Relaxed structures: P63/mmc K3As(0001) on R-3 MgPSe3(0001)

4 cells of K3As(0001) on 3 of MgPSe3(0001), with [1-210] along [10-10]; the film is strained by −3.8% and −3.8% in the plane and +1.4% along its normal. The learned potential PET-MAD placed the film on the substrate, for up to three pairs of terminations. DFT then relaxed up to 6 Å on each side of the interface, with the rest of the substrate held and the rest of the film rigid, and the same atoms of each slab alone.

The interface (20 As, 60 K, 18 Mg, 18 P and 54 Se atoms), relaxed in r2SCAN+rVV10:
170
Lattice="0 11.0709 0 -9.5877 -5.5354 0 0 0 57.6" pbc="T T F"
Se -8.503 -3.698 6.911
Se -5.344 -1.861 6.912
Se -8.533 0.018 6.912
Se -2.141 0.018 6.912
Se -5.307 1.837 6.911
Se -8.54 3.675 6.912
Se -2.148 3.675 6.912
Se -5.337 5.553 6.912
Se -2.111 7.373 6.911
P -6.393 -3.691 7.514
P -3.197 1.844 7.514
P -0.001 7.38 7.514
Mg -3.2 -1.844 8.618
Mg -6.395 0.001 8.635
Mg -0.004 0.001 8.635
Mg -6.395 3.691 8.618
Mg -0.004 3.691 8.618
Mg -3.2 5.537 8.635
P -6.393 -3.688 9.727
P -3.197 1.847 9.727
P -0.001 7.382 9.727
Se -7.456 -1.867 10.332
Se -4.244 0.017 10.333
Se -7.48 1.856 10.336
Se -1.088 1.856 10.336
Se -4.26 3.669 10.332
Se -7.44 5.552 10.333
Se -1.048 5.552 10.333
Se -4.284 7.391 10.336
Se -1.065 9.204 10.332
Se -8.553 -3.698 13.62
Se -5.318 -1.815 13.62
Se -8.501 -0.022 13.62
Se -2.109 -0.022 13.62
Se -5.357 1.837 13.62
Se -8.514 3.72 13.62
Se -2.122 3.72 13.62
Se -5.305 5.513 13.62
Se -2.161 7.373 13.62
P -6.392 0 14.223
P 0 0 14.223
P -3.196 5.535 14.223
Mg -6.392 -3.69 15.306
Mg -3.196 1.845 15.306
Mg 0 7.381 15.306
Mg -3.196 -1.845 15.356
Mg -6.392 3.69 15.356
Mg 0 3.69 15.356
P -6.392 0 16.439
P 0 0 16.439
P -3.196 5.535 16.439
Se -7.427 -1.837 17.043
Se -4.283 0.022 17.043
Se -7.465 1.815 17.043
Se -1.073 1.815 17.043
Se -4.231 3.698 17.043
Se -7.479 5.558 17.043
Se -1.087 5.558 17.043
Se -4.269 7.351 17.043
Se -1.035 9.234 17.043
Se -8.521 -3.662 20.226
Se -8.536 -0.013 20.248
Se -2.11 3.665 20.246
Se -5.307 -1.845 20.384
Se -2.172 -0.015 20.379
Se -2.137 7.398 20.368
Se -5.37 1.936 20.546
Se -8.415 3.674 20.514
Se -5.374 5.447 20.526
P -9.584 -1.849 20.802
P -3.198 9.213 20.978
P -6.394 3.698 21.444
Mg -9.567 -5.519 21.972
Mg -6.428 0.042 22.034
Mg -9.531 1.818 22.019
Mg -3.21 1.891 22.047
Mg -3.196 5.458 22.017
Mg -6.423 7.362 22.012
P -9.585 -1.846 23.026
P -3.18 9.191 23.208
Se -7.491 -1.818 23.694
Se -1.057 1.884 23.691
Se -1.049 5.511 23.678
Se -7.635 5.787 23.7
Se -4.235 -0.056 23.805
Se -7.579 1.635 23.785
P -6.416 3.728 23.81
Se -4.001 3.68 23.785
Se -4.219 7.344 23.768
Se -1.062 9.185 23.758
K -5.288 1.804 26.31
K -6.277 7.344 26.282
K -0.061 10.918 26.304
K -0.164 3.935 26.45
K -8.636 1.83 27.166
K -3.663 4.718 27.156
K -3.626 -1.112 27.317
As -6.914 4.592 28.331
As -6.915 -0.999 28.351
As -2.077 1.796 28.357
As -2.074 7.289 28.413
K -8.494 -3.741 29.315
K -5.307 1.802 29.801
K -5.061 7.299 29.81
K -0.604 9.876 29.817
K -0.625 4.755 29.875
K -6.897 -0.982 31.709
K -2.103 1.786 31.709
K -6.897 4.553 31.709
K -2.103 7.321 31.709
K -8.495 -3.749 33.425
K -3.701 -0.981 33.425
K -8.495 1.787 33.425
As -5.301 1.787 33.426
K -3.701 4.555 33.425
As -0.507 4.555 33.426
As -5.301 7.323 33.426
As -0.507 10.09 33.426
K -6.897 -0.982 35.142
K -2.104 1.786 35.142
K -6.897 4.554 35.142
K -2.104 7.322 35.142
K -5.298 1.785 36.861
K -0.504 4.553 36.861
K -5.298 7.32 36.861
K -0.504 10.088 36.861
K -8.496 -3.751 38.576
As -6.898 -0.98 38.579
K -3.702 -0.984 38.576
K -8.496 1.784 38.576
As -2.104 1.788 38.579
As -6.898 4.556 38.579
K -3.702 4.552 38.576
As -2.104 7.323 38.579
K -5.299 1.784 40.295
K -0.505 4.552 40.295
K -5.299 7.319 40.295
K -0.505 10.087 40.295
K -6.897 -0.982 42.016
K -2.103 1.786 42.016
K -6.897 4.553 42.016
K -2.103 7.321 42.016
K -8.495 -3.749 43.733
K -3.701 -0.981 43.733
K -8.495 1.787 43.733
As -5.301 1.787 43.734
K -3.701 4.555 43.733
As -0.507 4.555 43.734
As -5.301 7.323 43.734
As -0.507 10.09 43.734
K -6.897 -0.982 45.45
K -2.104 1.786 45.45
K -6.897 4.554 45.45
K -2.104 7.322 45.45
K -5.296 1.784 47.196
K -0.502 4.552 47.196
K -5.296 7.32 47.196
K -0.502 10.088 47.196
K -8.494 -3.75 48.927
As -6.894 -0.986 48.92
K -3.7 -0.983 48.927
K -8.494 1.785 48.927
As -2.1 1.781 48.92
As -6.894 4.549 48.92
K -3.7 4.553 48.927
As -2.1 7.317 48.92
K -5.303 1.782 50.727
K -0.51 4.55 50.727
K -5.303 7.318 50.727
K -0.51 10.086 50.727

The strained slab of P63/mmc K3As(0001) alone (20 As and 60 K atoms), relaxed in r2SCAN+rVV10:
80
Lattice="0 11.0709 0 -9.5877 -5.5354 0 0 0 38.4" pbc="T T F"
K -5.304 1.797 7.061
K -0.293 4.185 7.065
K -5.759 7.339 7.063
K -0.291 10.5 7.064
K -3.68 -1.01 8.597
K -8.549 1.803 8.585
K -3.681 4.613 8.594
As -6.921 -0.993 8.853
As -2.08 1.803 8.852
As -6.921 4.6 8.854
As -2.108 7.336 8.979
K -8.501 -3.731 9.648
K -5.306 1.807 10.56
K -0.593 4.718 10.555
K -5.134 7.338 10.556
K -0.591 9.956 10.554
K -6.901 -0.963 12.32
K -2.107 1.805 12.32
K -6.901 4.573 12.32
K -2.107 7.34 12.32
K -8.499 -3.729 14.037
K -3.705 -0.962 14.037
K -8.499 1.806 14.037
As -5.305 1.807 14.038
K -3.705 4.574 14.037
As -0.511 4.574 14.038
As -5.305 7.342 14.038
As -0.511 10.11 14.038
K -6.902 -0.962 15.754
K -2.108 1.805 15.754
K -6.902 4.573 15.754
K -2.108 7.341 15.754
K -5.302 1.804 17.473
K -0.508 4.572 17.473
K -5.302 7.339 17.473
K -0.508 10.107 17.473
K -8.501 -3.732 19.188
As -6.902 -0.961 19.191
K -3.707 -0.964 19.188
K -8.501 1.803 19.188
As -2.108 1.807 19.191
As -6.902 4.575 19.191
K -3.707 4.571 19.188
As -2.108 7.343 19.191
K -5.303 1.803 20.907
K -0.51 4.571 20.907
K -5.303 7.339 20.907
K -0.51 10.107 20.907
K -6.901 -0.963 22.628
K -2.107 1.805 22.628
K -6.901 4.573 22.628
K -2.107 7.34 22.628
K -8.499 -3.729 24.344
K -3.705 -0.962 24.344
K -8.499 1.806 24.344
As -5.305 1.807 24.346
K -3.705 4.574 24.344
As -0.511 4.574 24.346
As -5.305 7.342 24.346
As -0.511 10.11 24.346
K -6.902 -0.962 26.062
K -2.108 1.805 26.062
K -6.902 4.573 26.062
K -2.108 7.341 26.062
K -5.301 1.804 27.807
K -0.507 4.571 27.807
K -5.301 7.339 27.807
K -0.507 10.107 27.807
K -8.498 -3.731 29.539
As -6.898 -0.967 29.532
K -3.704 -0.963 29.539
K -8.498 1.804 29.539
As -2.104 1.801 29.532
As -6.898 4.568 29.532
K -3.704 4.572 29.539
As -2.104 7.336 29.532
K -5.308 1.802 31.339
K -0.514 4.569 31.339
K -5.308 7.337 31.339
K -0.514 10.105 31.339
